Relaxed point defects in Ba5Au2O8 (I4/mmm)

Each is one defect in a periodic cell, named by the atoms that it adds and removes. Nearby atoms may have rearranged, and its site needn't be the most stable one. Unless it was free, the lattice is the bulk crystal's, which may come from another functional.

O in place of one Au atom (Au7Ba20O33, charge -5), loosely relaxed in r2SCAN:
60
Lattice="8.6629 0 -7.0102 0 -8.6629 -7.0102 0 8.6629 -7.0102" pbc="T T T"
Ba 6.806 1.917 -17.629
Ba 6.866 -1.903 -17.465
O 4.486 -2.054 -15.885
O 4.227 2.015 -15.759
Au 4.358 -0.027 -15.739
O 6.361 0.12 -15.717
O 8.636 2.319 -15.654
Au 8.654 4.328 -15.747
O 8.645 6.338 -15.662
O 2.361 -0.226 -15.583
Ba 6.542 -6.288 -14.067
Ba 6.535 -2.368 -14.091
Ba 6.235 2.374 -14.056
Ba 2.731 -2.478 -13.887
Ba 0.159 -0.182 -13.915
O 4.901 -4.327 -13.253
O 6.123 -4.325 -12.359
O 6.414 0.124 -12.382
O 2.381 -0.004 -12.265
O 0.014 1.921 -12.337
Au 4.397 0.084 -12.2
O 4.345 2.104 -12.204
O 6.69 4.329 -12.238
O 4.353 6.55 -12.205
O 2.387 4.325 -12.07
O 4.476 -6.758 -12.028
O 2.08 -4.34 -12.038
O 4.468 -1.912 -12.016
Ba 6.815 -1.938 -10.632
Ba 4.48 4.319 -10.633
Ba 4.248 -4.327 -10.49
Ba 1.87 2.067 -10.516
Ba 6.872 1.885 -10.433
Ba 1.924 -1.787 -10.318
O 6.618 -4.335 -8.977
O 6.74 4.326 -8.991
Au 0.117 -4.332 -8.935
O 4.498 2.046 -8.875
O 2.162 -4.329 -8.84
O 4.221 -2.019 -8.745
O 0.011 -1.555 -8.719
O 6.367 -0.142 -8.712
Au 4.365 0.02 -8.732
O 2.025 4.327 -8.736
O 2.372 0.225 -8.567
Ba 6.238 -2.383 -7.06
Ba 2.231 -6.171 -6.866
Ba 2.231 -2.499 -6.856
Ba 0.172 0.173 -6.912
Ba 2.734 2.471 -6.882
O 6.416 -0.13 -5.378
O 0.021 -1.924 -5.331
O 2.385 -0.004 -5.254
O 0.099 2.309 -5.295
O 0.107 6.338 -5.301
Au 4.401 -0.092 -5.198
Au 0.071 4.324 -5.207
Ba 1.885 -2.071 -3.502
Ba 1.935 1.786 -3.315
O 0.035 1.575 -1.687

O in place of one Au atom (Au7Ba20O33, charge -2, atomic moments summing to 0.9 μB), loosely relaxed in r2SCAN:
60
Lattice="8.6629 0 -7.0102 0 -8.6629 -7.0102 0 8.6629 -7.0102" pbc="T T T"
Ba 6.784 1.962 -17.6
Ba 6.738 -1.896 -17.525
O 6.658 -4.335 -15.868
O 4.423 -2.051 -15.85
Au 4.336 -0.019 -15.764
Au 8.635 4.33 -15.753
O 2.305 -0.11 -15.683
O 6.379 0.046 -15.687
O 8.637 2.309 -15.662
O 8.643 6.351 -15.662
Ba 6.398 -6.283 -14.002
Ba 2.496 -2.427 -14.018
Ba 6.4 -2.39 -13.996
Ba 6.216 2.38 -14.039
O 8.658 -1.83 -12.37
O 2.321 -0.032 -12.368
O 6.364 0.024 -12.388
O 0 1.829 -12.372
Au 4.346 -0.016 -12.267
O 4.368 -6.614 -12.159
O 7.6 -4.35 -12.227
O 4.363 -2.052 -12.155
O 4.354 2.005 -12.158
O 2.454 4.329 -12.156
O 6.642 4.325 -12.179
O 4.356 6.655 -12.154
O 2.052 -4.336 -12.119
O 6.165 -4.333 -12.106
Ba 6.787 -1.967 -10.59
Ba 1.859 2.051 -10.58
Ba 4.387 4.33 -10.589
Ba 1.943 -1.856 -10.489
Ba 6.737 1.889 -10.517
Ba 4.226 -4.333 -10.269
O 6.59 -4.334 -8.887
O 4.255 -6.638 -8.827
Au 0.012 -4.334 -8.77
O 2.038 -4.33 -8.833
O 4.253 -2.033 -8.821
Au 4.334 0.012 -8.757
O 4.418 2.043 -8.845
O 2.005 4.329 -8.837
O 0.008 -6.371 -8.672
O 0.008 -2.295 -8.672
O 6.376 -0.05 -8.675
O 2.301 0.097 -8.674
Ba 6.217 -2.388 -7.028
Ba 0.058 0.094 -6.992
Ba 2.495 2.42 -7.005
Ba 0.061 8.558 -6.98
Ba 2.293 -6.2 -6.883
Ba 2.295 -2.462 -6.884
O 2.328 0.033 -5.361
O 6.37 -0.034 -5.38
O 0.021 2.292 -5.351
O 0.022 6.359 -5.351
Au 4.352 0.012 -5.257
Au 0.02 4.326 -5.245
Ba 1.857 -2.053 -3.573
Ba 1.942 1.844 -3.477

O in place of one Au atom (Au7Ba20O33, charge -4, atomic moments summing to 0.9 μB), loosely relaxed in r2SCAN:
60
Lattice="8.6629 0 -7.0102 0 -8.6629 -7.0102 0 8.6629 -7.0102" pbc="T T T"
Ba 6.792 1.929 -17.63
Ba 6.838 -1.936 -17.488
O 4.468 -2.044 -15.89
Au 4.372 -0.021 -15.754
O 4.264 2.019 -15.779
O 6.402 0.076 -15.721
O 8.649 2.312 -15.654
O 8.656 6.348 -15.656
O 2.355 -0.163 -15.611
Ba 6.471 -6.284 -14.052
Ba 6.465 -2.378 -14.056
Ba 6.26 2.381 -14.065
Ba 2.694 -2.47 -13.914
Ba 0.142 -0.119 -13.923
O 4.881 -4.332 -13.231
O 6.411 0.115 -12.382
O 6.103 -4.332 -12.34
O 2.374 0.009 -12.288
O 0.01 1.887 -12.317
Au 4.393 0.088 -12.209
O 4.387 2.109 -12.19
O 6.695 4.329 -12.23
O 4.393 6.547 -12.189
O 2.386 4.326 -12.072
O 4.433 -6.761 -12.018
O 2.08 -4.339 -12.048
O 4.429 -1.909 -12.016
Ba 6.797 -1.935 -10.623
Ba 4.444 4.326 -10.606
Ba 4.265 -4.331 -10.465
Ba 6.837 1.925 -10.473
Ba 1.874 2.073 -10.532
Ba 1.977 -1.82 -10.378
O 6.63 -4.332 -8.974
O 6.711 4.326 -8.968
Au 0.1 -4.335 -8.856
O 4.47 2.036 -8.878
O 2.167 -4.332 -8.832
O 4.263 -2.024 -8.768
O 6.4 -0.086 -8.709
Au 4.372 0.014 -8.743
Au 0 4.33 -8.735
O 2.032 4.328 -8.747
O 0.064 -6.686 -8.621
O 0.059 -1.987 -8.621
O 2.356 0.158 -8.6
Ba 6.26 -2.387 -7.058
Ba 2.283 -6.169 -6.863
Ba 2.282 -2.503 -6.857
Ba 0.146 0.112 -6.923
Ba 2.697 2.461 -6.904
O 6.416 -0.122 -5.372
O 0.015 -1.887 -5.303
O 2.38 -0.016 -5.28
O 0.1 2.299 -5.312
O 0.106 6.352 -5.314
Au 4.398 -0.094 -5.2
Au 0.073 4.326 -5.217
Ba 1.882 -2.074 -3.517
Ba 1.978 1.814 -3.372

Ba in place of one O atom (Au8Ba21O31, charge +2), loosely relaxed in r2SCAN:
60
Lattice="8.6629 0 -7.0102 0 -8.6629 -7.0102 0 8.6629 -7.0102" pbc="T T T"
Ba 8.66 0 -18.261
Ba 6.522 -2.119 -17.371
Ba 6.49 2.127 -17.365
O 6.627 -4.324 -15.882
O 4.338 -2.019 -15.854
Au 4.353 0.008 -15.806
O 2.318 0.018 -15.74
O 6.397 0.01 -15.746
O 8.662 6.383 -15.721
Ba 2.404 -2.356 -14.046
Ba 6.347 -2.394 -13.959
Ba 6.279 2.456 -13.997
O 8.658 -1.838 -12.402
O 2.189 0.128 -12.371
O 6.266 0.067 -12.412
Au 4.269 0.069 -12.297
O 8.66 6.433 -12.274
O 4.332 -6.558 -12.188
O 6.62 -4.41 -12.151
O 2.041 -4.29 -12.175
O 4.307 -1.977 -12.195
O 4.328 2.103 -12.188
O 2.044 4.252 -12.153
O 6.625 4.37 -12.17
Ba 4.378 -4.259 -10.784
Ba 4.279 4.408 -10.774
Ba 6.772 -1.9 -10.611
Ba 6.702 1.99 -10.552
Ba 2.147 -2.117 -10.368
Ba 2.177 2.121 -10.357
O 4.332 -6.605 -8.88
O 2.038 -4.316 -8.876
O 6.622 -4.285 -8.885
O 4.342 2.06 -8.879
O 2.045 4.387 -8.895
Au 0.001 -4.297 -8.796
O 0 -2.251 -8.773
O 4.321 -2.017 -8.839
Au 4.312 0.01 -8.793
O 0.005 2.315 -8.81
Au 0.002 4.353 -8.842
O 2.268 0.012 -8.737
O 6.346 0.018 -8.716
O 0.002 -6.328 -8.644
Ba 2.453 -6.232 -7.063
Ba 6.215 2.431 -7.057
Ba 2.319 -2.395 -6.953
Ba 6.26 -2.361 -7.031
Ba 0.003 0.072 -7.012
Ba 2.386 2.46 -6.997
O 2.394 0.076 -5.411
O 0.004 2.368 -5.405
Au 4.389 0.071 -5.284
O 6.466 0.119 -5.346
Au 0.002 4.391 -5.257
Au 0.001 -4.512 -5.179
O 4.353 -1.974 -5.184
Ba 1.885 -1.899 -3.609
Ba 1.959 1.991 -3.544
Ba 0.006 -0.01 -0.672

Ba in place of one O atom (Au8Ba21O31, charge +4), loosely relaxed in r2SCAN:
60
Lattice="8.6629 0 -7.0102 0 -8.6629 -7.0102 0 8.6629 -7.0102" pbc="T T T"
Ba 8.658 -0.01 -18.293
Ba 6.545 -2.106 -17.392
Ba 6.431 2.084 -17.351
O 6.627 -4.308 -15.872
O 8.661 2.272 -15.892
Au 4.343 0.016 -15.803
O 8.659 6.352 -15.771
O 2.319 0.046 -15.718
O 6.387 -0.002 -15.736
Ba 6.196 -2.361 -14.011
Ba 6.297 2.463 -13.989
Ba 6.293 6.279 -14.019
O 6.312 0.038 -12.422
O 2.216 0.142 -12.356
Au 4.292 0.065 -12.293
O 8.661 6.43 -12.296
O 4.318 -6.558 -12.174
O 6.677 -4.355 -12.159
O 2.036 -4.295 -12.153
Au 8.662 -4.18 -12.192
O 4.297 -1.977 -12.171
O 4.347 2.103 -12.177
O 6.628 4.366 -12.163
Ba 4.34 -4.288 -10.673
Ba 4.323 4.373 -10.73
Ba 6.749 1.997 -10.556
Ba 6.664 -1.873 -10.535
Ba 2.113 -2.1 -10.394
Ba 2.228 2.089 -10.334
O 4.333 -6.603 -8.875
O 2.044 -4.299 -8.862
O 6.622 -4.295 -8.916
O 4.367 -2.011 -8.88
O 4.338 2.054 -8.881
Au 0 4.326 -8.892
O 2.038 4.372 -8.906
O 4.295 6.652 -8.868
Au 0.002 -4.27 -8.753
Au 4.324 0.015 -8.798
O -0.001 -2.221 -8.747
O 2.281 0.003 -8.724
O 6.346 0.041 -8.715
O 0.003 -6.29 -8.532
Ba 2.498 -6.233 -7.089
Ba 0.001 0.032 -7.145
Ba 6.165 2.429 -7.09
Ba 2.461 -2.358 -7.006
Ba 2.374 2.466 -6.972
Ba 2.375 6.279 -7.005
O 0.012 -2.209 -5.454
O 2.346 0.046 -5.405
O 6.441 0.138 -5.353
O 0.005 2.364 -5.431
Au 4.365 0.069 -5.284
Au 0.002 4.383 -5.257
O 4.363 -1.972 -5.169
O 1.99 -4.349 -5.149
Ba 2.003 -1.872 -3.517
Ba 1.916 1.997 -3.545
Ba 0.001 -0.032 -0.68

Ba in place of one O atom (Au8Ba21O31, charge -2), loosely relaxed in r2SCAN:
60
Lattice="8.6629 0 -7.0102 0 -8.6629 -7.0102 0 8.6629 -7.0102" pbc="T T T"
Ba 8.618 0.264 -18.853
Ba 6.707 -2.062 -17.473
Ba 6.485 2.153 -17.392
O 4.372 2.07 -15.874
O 4.353 -2.014 -15.84
O 8.607 -1.867 -15.804
Au 4.365 0.025 -15.809
O 6.365 0.037 -15.814
O 8.661 2.321 -15.767
O 2.342 0.058 -15.723
Ba 6.464 -2.524 -14.098
Ba 8.59 0.088 -14.087
Ba 2.339 -2.245 -14.015
Ba 2.528 2.491 -13.968
Ba 6.302 2.507 -14.028
O 8.621 -2.052 -12.625
O 6.394 0.07 -12.512
O 8.647 2.437 -12.379
O 4.427 -2.014 -12.277
Au 4.405 0.019 -12.287
O 2.073 -4.258 -12.187
O 2.397 0.025 -12.19
O 6.647 4.43 -12.235
O 6.589 -4.431 -12.103
O 4.407 2.063 -12.135
O 4.284 6.601 -12.073
O 4.344 -6.562 -12.047
O 2.085 4.288 -11.965
Ba 6.838 -1.998 -10.775
Ba 4.282 -4.136 -10.697
Ba 6.596 2.094 -10.692
Ba 4.223 4.541 -10.374
Ba 1.904 -2.002 -10.303
Ba 2.151 2.076 -10.35
O 6.235 0.004 -9.196
Au 0.008 -4.529 -8.954
O 6.611 4.216 -8.993
O 2.052 -4.379 -8.911
O 6.637 -4.298 -8.923
O 4.247 -2.026 -8.917
Au 4.273 0.005 -8.874
O 4.311 2.051 -8.87
Au 0.023 4.351 -8.795
O 2.063 4.35 -8.748
O 0.008 6.367 -8.744
O 2.289 0.044 -8.573
Ba 8.519 0.19 -8.342
Ba 6.168 -2.323 -7.057
Ba 2.222 -2.422 -6.958
Ba 6.21 2.364 -6.966
Ba 2.404 2.329 -6.904
O 0.179 -6.794 -6.627
O 6.865 -0.069 -6.332
O 1.768 0.183 -5.299
Au 0.025 4.431 -5.272
O 0.067 6.453 -5.288
Au 0.012 -4.507 -4.972
Au 4.385 0.003 -5.01
Ba 1.848 -1.789 -3.734
Ba 2.068 1.985 -3.584

Ba in place of one O atom (Au8Ba21O31, charge +3, atomic moments summing to 0.8 μB), loosely relaxed in r2SCAN:
60
Lattice="8.6629 0 -7.0102 0 -8.6629 -7.0102 0 8.6629 -7.0102" pbc="T T T"
Ba 8.658 -0.027 -18.264
Ba 6.528 -2.105 -17.387
Ba 6.472 2.127 -17.36
O 6.623 -4.309 -15.886
O 8.661 -2.221 -15.782
Au 4.346 0.021 -15.812
O 2.317 0.04 -15.728
O 6.393 0.01 -15.744
O 8.661 6.37 -15.745
Ba 2.378 -2.364 -14.024
Ba 6.24 -2.382 -13.988
Ba 6.292 2.453 -13.991
O 8.661 -2.137 -12.47
O 6.303 0.04 -12.413
O 2.207 0.14 -12.353
Au 4.286 0.066 -12.294
O 8.661 6.429 -12.291
O 4.317 -6.563 -12.178
O 6.629 -4.356 -12.156
O 2.038 -4.294 -12.168
O 4.296 -1.976 -12.183
O 4.347 2.098 -12.179
O 2.034 4.307 -12.155
O 6.628 4.366 -12.167
Ba 4.348 -4.286 -10.757
Ba 4.312 4.376 -10.747
Ba 6.7 -1.904 -10.556
Ba 6.729 1.992 -10.551
Ba 2.137 -2.108 -10.376
Ba 2.198 2.13 -10.348
O 4.337 -6.597 -8.877
O 2.038 -4.303 -8.872
O 6.624 -4.288 -8.886
O 4.358 -2.008 -8.869
O 4.337 2.067 -8.878
Au 0.002 4.341 -8.85
O 2.043 4.385 -8.888
O 4.301 6.654 -8.87
Au -0.001 -4.273 -8.782
Au 4.319 0.022 -8.8
O 0.004 2.288 -8.823
O 2.272 0.014 -8.734
O 6.347 0.037 -8.716
O 0.001 -6.299 -8.59
Ba 2.477 -6.217 -7.069
Ba 0.001 0.023 -7.107
Ba 6.191 2.444 -7.068
Ba 2.421 -2.382 -6.978
Ba 6.283 -2.368 -7.013
Ba 2.375 2.455 -6.984
O 2.358 0.046 -5.404
O 0.006 2.359 -5.413
Au 4.374 0.067 -5.284
O 6.452 0.136 -5.344
Au 0.002 4.382 -5.254
Au 0 -4.33 -5.196
O 4.364 -1.974 -5.173
Ba 1.961 -1.901 -3.546
Ba 1.937 1.995 -3.54
Ba 0.001 -0.011 -0.681

Ba in place of one Au atom (Au7Ba21O32, charge -1), loosely relaxed in r2SCAN:
60
Lattice="8.6629 0 -7.0102 0 -8.6629 -7.0102 0 8.6629 -7.0102" pbc="T T T"
Ba 8.659 0.06 -20.934
O 8.66 1.89 -19.228
Ba 6.741 -1.919 -17.504
Ba 6.72 1.9 -17.532
O 6.632 -4.33 -15.856
O 4.348 2.033 -15.877
Au 8.662 -4.331 -15.829
Au 4.332 0 -15.774
O 2.299 0.007 -15.662
O 6.364 -0.008 -15.659
O 8.661 2.306 -15.677
O 8.661 -6.357 -15.6
Ba 6.107 -2.356 -14.003
Ba 2.56 2.358 -14.006
Ba 6.321 2.401 -14.038
Ba 6.317 6.26 -14.039
O 2.312 -0.012 -12.382
O 6.352 0.015 -12.38
Au 4.332 0.001 -12.257
O 6.223 -4.33 -12.209
O 2.444 4.331 -12.216
O 6.634 4.33 -12.159
O 4.257 -2.018 -12.148
O 4.404 2.021 -12.147
O 4.404 6.647 -12.145
Ba 4.328 -4.328 -10.579
Ba 4.332 4.333 -10.582
Ba 1.925 -1.924 -10.494
Ba 6.721 -1.899 -10.524
Ba 1.94 1.9 -10.523
Ba 6.738 1.925 -10.493
O 6.63 -4.332 -8.888
O 4.347 -2.031 -8.866
O 4.319 2.034 -8.867
O 2.033 4.336 -8.891
O 4.318 6.629 -8.863
O 2.029 -4.329 -8.847
Au 4.333 0.001 -8.765
Au 0 4.333 -8.805
O 2.3 -0.008 -8.652
O 6.366 0.009 -8.651
O -0.001 6.361 -8.669
O 0.002 -2.304 -8.593
Ba 2.56 -2.359 -6.993
Ba 2.343 2.404 -7.031
Ba 6.104 2.361 -6.991
Ba 2.341 6.266 -7.029
Ba 0.003 -0.06 -6.912
Ba 0.002 -4.333 -5.727
O 2.31 0.015 -5.37
O 6.35 -0.01 -5.37
O 0.001 2.295 -5.345
O 0.001 6.366 -5.348
O 0.004 -1.891 -5.211
Au 4.33 0.004 -5.246
Au 0.001 4.331 -5.247
O 2.031 4.333 -5.153
O 4.255 2.023 -5.139
Ba 1.944 -1.898 -3.513
Ba 1.925 1.925 -3.483

Au in place of one O atom (Au9Ba20O31, charge +1), loosely relaxed in r2SCAN:
60
Lattice="8.6629 0 -7.0102 0 -8.6629 -7.0102 0 8.6629 -7.0102" pbc="T T T"
Ba 6.809 -1.826 -17.568
Ba 6.504 1.983 -17.32
O 6.621 4.315 -15.852
Au 4.334 -0.035 -15.765
O 4.339 2.008 -15.824
O 8.661 6.325 -15.79
O 8.661 -2.295 -15.671
O 2.303 -0.03 -15.721
O 6.361 -0.035 -15.606
Ba 6.242 -2.417 -14.048
Ba 2.541 2.438 -14.036
Ba 6.312 2.419 -13.928
O 8.633 -2.24 -12.424
O 6.333 0.009 -12.362
O 2.226 0.119 -12.386
Au 4.3 0.052 -12.259
O 8.658 2.31 -12.332
Au 8.649 -4.299 -12.231
O 4.266 -1.989 -12.171
Au 0.079 1.791 -12.247
O 4.297 -6.589 -12.101
O 2.035 -4.291 -12.139
O 6.605 -4.329 -12.146
O 4.366 2.086 -12.097
O 6.628 4.369 -12.137
Ba 4.241 -4.229 -10.564
Ba 6.698 -1.954 -10.576
Ba 1.857 -1.824 -10.565
Ba 4.426 4.452 -10.56
Ba 6.731 1.946 -10.488
Ba 2.201 2 -10.27
O 2.037 -4.323 -8.895
O 4.323 -2.062 -8.905
O 6.625 4.33 -8.882
O 4.337 6.605 -8.911
Au -0.001 -4.332 -8.758
O 4.351 2.006 -8.783
Au 0.002 4.294 -8.786
O 2.049 4.326 -8.844
Au 4.337 -0.039 -8.743
O 6.366 -0.037 -8.703
O 0.005 -6.373 -8.601
O 2.308 -0.034 -8.594
O 0.007 2.268 -8.627
Ba 2.409 -2.415 -7.048
Ba 6.252 -2.411 -7.011
Ba 0.006 -0.019 -7.043
Ba 6.165 2.404 -6.997
Ba 2.405 6.25 -7.023
Ba 2.363 2.422 -6.905
O 0.002 6.384 -5.454
O 2.298 0.023 -5.366
O 6.386 0.082 -5.363
Au 4.335 0.036 -5.251
O 4.358 -2.006 -5.166
Au -0.001 4.359 -5.25
O 2.031 -4.31 -5.147
Ba 1.945 -1.95 -3.582
Ba 1.926 1.943 -3.485
Ba 0.004 -0.142 -0.52

Au in place of one O atom (Au9Ba20O31, charge -1), loosely relaxed in r2SCAN:
60
Lattice="8.6629 0 -7.0102 0 -8.6629 -7.0102 0 8.6629 -7.0102" pbc="T T T"
Au 8.659 0.507 -18.641
Ba 6.769 -1.775 -17.567
Ba 6.521 2.095 -17.367
O 4.387 -2.027 -15.913
O 2.285 -0.036 -15.774
Au 4.322 -0.004 -15.768
O 4.284 2.047 -15.786
O 6.337 0.033 -15.601
Ba 6.382 -2.453 -14.034
Ba 2.463 -2.354 -14.037
Ba 6.285 2.453 -13.954
Ba 6.266 -6.316 -13.946
Ba 2.401 2.351 -13.946
O 2.445 0.023 -12.487
O 8.66 6.418 -12.498
O 6.467 0.094 -12.355
Au 4.437 0.036 -12.303
Au 8.661 4.406 -12.28
O 2.04 -4.241 -12.156
O 4.41 -2.014 -12.219
O 6.62 4.417 -12.154
O 4.262 -6.576 -12.129
O 6.602 -4.433 -12.115
O 4.394 2.077 -12.122
O 2.072 4.238 -12.118
Ba 6.801 -1.945 -10.674
Ba 1.889 -1.775 -10.562
Ba 4.237 -4.169 -10.54
Ba 6.723 1.969 -10.5
Ba 4.414 4.489 -10.541
Ba 2.14 2.087 -10.353
O 2.034 -4.342 -8.868
O 4.27 -2.023 -8.9
O 6.628 4.315 -8.871
Au 0 -4.336 -8.775
O 6.614 -4.286 -8.842
Au 4.34 -0.001 -8.756
O 6.377 -0.038 -8.754
O 4.383 2.05 -8.772
Au 0 4.366 -8.776
O 2.049 4.376 -8.847
O 0 6.386 -8.782
O 0 -2.306 -8.724
O 0.001 -6.37 -8.578
O 2.325 0.034 -8.594
O 0 2.363 -8.604
Ba 2.287 -2.447 -7.022
Ba 6.199 -2.353 -7.024
Ba 0 0.069 -7.015
Ba 2.376 2.455 -6.943
O 0 -1.93 -5.461
O 6.216 0.033 -5.456
O 2.191 0.096 -5.352
Au 4.223 0.041 -5.291
O 0.002 2.362 -5.298
O 4.255 -2.007 -5.202
Au 0.005 -4.498 -5.143
Ba 1.863 -1.944 -3.665
Ba 1.942 1.971 -3.492
Ba 0.003 -0.124 -0.592

Au in place of one O atom (Au9Ba20O31, charge -3), loosely relaxed in r2SCAN:
60
Lattice="8.6629 0 -7.0102 0 -8.6629 -7.0102 0 8.6629 -7.0102" pbc="T T T"
Au 8.546 0.731 -18.691
Ba 6.663 -1.754 -17.53
Ba 6.357 2.123 -17.275
Au 8.64 -4.355 -15.82
O 8.599 -2.323 -15.757
O 2.268 -0.016 -15.768
Au 4.333 0.003 -15.698
O 6.388 0.035 -15.584
O 8.654 2.353 -15.622
Ba 6.323 -2.496 -14.091
Ba 2.555 -2.382 -14.125
Ba 6.258 -6.323 -13.951
Ba 8.615 0.076 -13.988
Ba 2.488 2.395 -14.027
Ba 6.238 2.49 -13.993
O 2.438 0.048 -12.471
O 8.591 6.407 -12.482
O 6.462 0.069 -12.36
Au 4.435 0.031 -12.312
Au 8.658 -4.539 -12.169
O 2.035 -4.209 -12.188
O 4.403 -1.995 -12.22
O 6.633 4.381 -12.152
O 6.595 -4.442 -12.129
O 4.414 2.053 -12.112
O 2.055 4.218 -12.141
Ba 6.853 -1.984 -10.707
Ba 1.794 -1.748 -10.62
Ba 4.193 -4.069 -10.475
Ba 6.774 1.924 -10.513
Ba 4.445 4.367 -10.539
Ba 2.154 2.056 -10.385
O 1.97 -4.255 -8.923
O 6.691 -4.221 -8.873
O 4.246 -2.011 -8.872
O 6.639 4.196 -8.868
O 2.052 4.3 -8.862
O 6.371 -0.069 -8.755
Au 4.328 -0.008 -8.753
O 4.382 2.028 -8.776
Au 0.034 4.352 -8.801
O 4.433 6.032 -8.78
O 0.055 6.374 -8.804
O 0.036 -6.396 -8.615
O 4.322 -5.784 -8.632
O 2.309 0.026 -8.61
Ba 2.253 -2.46 -7.028
Ba 6.186 -2.387 -7.033
Ba 2.364 2.463 -6.951
O 6.218 0.002 -5.472
O 0.071 -1.908 -5.407
Au 4.225 0.025 -5.304
O 2.205 0.096 -5.333
O 0.067 2.357 -5.275
Au 0.001 4.4 -5.271
O 4.257 -2.024 -5.215
O 4.266 2.064 -5.133
Ba 1.959 -1.959 -3.621
Ba 2.031 1.983 -3.447
Ba 0.043 -0.145 -0.545

Au in place of one Ba atom (Au9Ba19O32, charge +1), loosely relaxed in r2SCAN:
60
Lattice="8.6629 0 -7.0102 0 -8.6629 -7.0102 0 8.6629 -7.0102" pbc="T T T"
Ba 6.799 -1.864 -17.515
Ba 6.73 1.923 -17.5
O 6.652 -4.317 -15.897
O 4.349 -2.017 -15.893
O 8.526 -6.417 -15.689
O 2.248 -0.138 -15.685
Au 8.657 -4.416 -15.642
Au 4.251 -0.013 -15.647
O 6.3 0.058 -15.6
O 4.059 2.056 -15.518
Ba 6.274 -2.394 -14.024
Ba 8.658 -0.009 -14.027
Ba 6.323 2.481 -14.025
O 4.059 2.055 -12.53
O 8.526 -6.418 -12.356
Au 8.651 -4.415 -12.395
O 2.248 -0.14 -12.361
Au 4.251 -0.011 -12.407
O 6.301 0.058 -12.446
O 6.645 -4.319 -12.155
O 4.345 -2.017 -12.156
O 4.305 -6.618 -12.052
O 2.046 -4.359 -12.051
O 6.626 4.34 -12.12
O 4.34 6.625 -12.119
Ba 4.396 -4.265 -10.639
Ba 1.926 1.927 -10.635
Ba 1.922 -1.937 -10.489
Ba 6.794 -1.872 -10.536
Ba 6.728 1.922 -10.543
Ba 4.393 4.397 -10.395
O 4.308 2.048 -8.981
O 2.046 4.307 -8.983
O 6.628 -4.323 -8.918
O 4.34 -2.034 -8.919
Au 4.309 0.005 -8.831
Au 0.003 4.309 -8.826
O 2.269 0.01 -8.679
O 6.337 0.017 -8.705
O 0.011 2.268 -8.677
O 0.018 6.337 -8.704
O 0.058 -2.365 -8.594
O 2.062 -4.606 -8.512
Ba 0.28 -8.38 -7.014
Au 2.939 -5.725 -7.013
Ba 2.478 -2.341 -7.014
Ba 6.379 -2.283 -7.016
Ba 6.191 2.296 -7.012
Ba 2.388 2.386 -7.015
Ba 2.299 6.185 -7.015
O 2.055 -4.608 -5.52
O 0.06 -2.365 -5.435
O 2.267 0.01 -5.348
O 6.334 0.019 -5.325
O 0.009 2.266 -5.348
O 0.021 6.333 -5.327
Au 4.307 0.002 -5.198
Au 0.003 4.306 -5.195
Ba 1.924 -1.936 -3.534
Ba 1.921 1.921 -3.392

Au in place of one Ba atom (Au9Ba19O32, charge -1), loosely relaxed in r2SCAN:
60
Lattice="8.6629 0 -7.0102 0 -8.6629 -7.0102 0 8.6629 -7.0102" pbc="T T T"
Ba 6.791 1.821 -17.555
Ba 6.821 -2.007 -17.532
Au 4.399 -0.082 -15.831
Au 8.638 4.341 -15.777
O 2.382 -0.077 -15.666
O 6.444 -0.096 -15.701
O 8.638 2.303 -15.676
O 8.633 6.384 -15.665
Ba 6.173 2.434 -14.124
Ba 6.246 -2.418 -14.025
Ba 8.658 -0.007 -14.02
O 6.259 0.082 -12.483
O 4.042 2.072 -12.471
O 8.59 -6.281 -12.384
Au 4.222 0.012 -12.358
O 8.571 -2.219 -12.346
O 2.218 -0.125 -12.265
O 6.537 -4.34 -12.218
Au 8.585 -4.265 -12.216
O 6.639 4.301 -12.206
O 2.059 -4.392 -12.05
O 4.327 -2.006 -12.131
O 4.37 6.608 -12.095
O 1.921 4.486 -11.882
Ba 4.421 -4.415 -10.596
Ba 1.897 1.993 -10.646
Ba 6.678 1.979 -10.605
Ba 6.657 -1.843 -10.516
Ba 1.98 -1.982 -10.431
Ba 4.249 4.42 -10.447
O 4.49 -6.747 -9.16
O 4.274 2.064 -8.981
O 6.607 -4.293 -8.941
O 6.662 4.327 -8.909
O 4.304 -2.02 -8.835
Au 4.265 0.023 -8.803
O 8.541 2.214 -8.772
O 2.017 4.334 -8.794
O 4.324 6.534 -8.821
Au 0.013 -4.444 -8.678
O 2.226 0.018 -8.667
O 6.294 0.052 -8.732
O 2.075 -4.622 -8.565
O 0.084 -2.407 -8.553
Ba 6.225 2.316 -7.06
Ba 0.396 -8.271 -7.013
Au 2.93 -5.734 -7.014
Ba 6.396 -2.267 -7.015
Ba 2.37 2.369 -7.012
Ba 2.316 6.223 -6.965
Ba 2.436 -2.485 -6.915
O 2.305 -0.024 -5.359
O 6.384 -0.029 -5.373
O 0.016 2.222 -5.359
Au 4.343 -0.024 -5.257
O 0.053 6.29 -5.294
O 4.334 2.017 -5.233
Au 0.019 4.261 -5.222
Ba 1.825 -1.876 -3.482
Ba 1.994 1.894 -3.381
